Relaxed point defects in MnLi2Te2 (P-3m1)

Each is one defect in a periodic cell, named by the atoms that it adds and removes. Nearby atoms may have rearranged, and its site needn't be the most stable one. Unless it was free, the lattice is the bulk crystal's, which may come from another functional.

One interstitial H atom (HLi16Mn8Te16, net moment 1 μB), relaxed in r2SCAN with the lattice free:
41
Lattice="4.3398 7.6985 -0.0645 -8.6742 -0.0031 -0.0026 13.0182 7.5782 14.1302" pbc="T T T"
Mn 4.29 7.687 -0.04
Mn -0.053 7.308 0.165
Te -6.492 1.196 1.578
Te -2.273 1.201 1.578
Te -0.046 4.927 1.642
Te -4.385 5.119 1.582
Li -4.384 2.593 2.622
Li -2.191 6.375 2.622
Li 2.095 6.379 2.622
Li -0.046 2.38 2.654
Li 4.29 5.105 4.417
Li 2.088 8.906 4.359
Li 6.501 8.906 4.362
Li -0.046 5.008 4.456
Te 2.098 6.384 5.44
Te 6.482 6.384 5.443
Te 4.294 10.172 5.411
Te 8.63 10.266 5.412
Mn 4.292 7.666 7.042
Mn 8.629 7.658 7.041
Mn 2.122 3.797 7.067
Mn 6.459 3.797 7.069
Te 4.29 5.167 8.629
Te -0.047 4.988 8.665
Te 2.09 8.911 8.651
Te 6.495 8.914 8.651
Li 8.629 10.345 9.597
Li 2.052 6.381 9.7
Li 6.526 6.384 9.701
Li 4.291 10.141 9.695
Li 8.63 12.986 11.34
Li 12.966 12.64 11.435
Li 6.578 8.892 11.535
Li 10.687 8.893 11.538
Te 8.632 10.519 12.359
Te 12.969 10.118 12.514
Te 10.849 14.023 12.497
Te 15.082 14.025 12.501
H 8.64 8.453 13.348
Mn 6.504 11.422 14.048
Mn 10.762 11.418 14.054
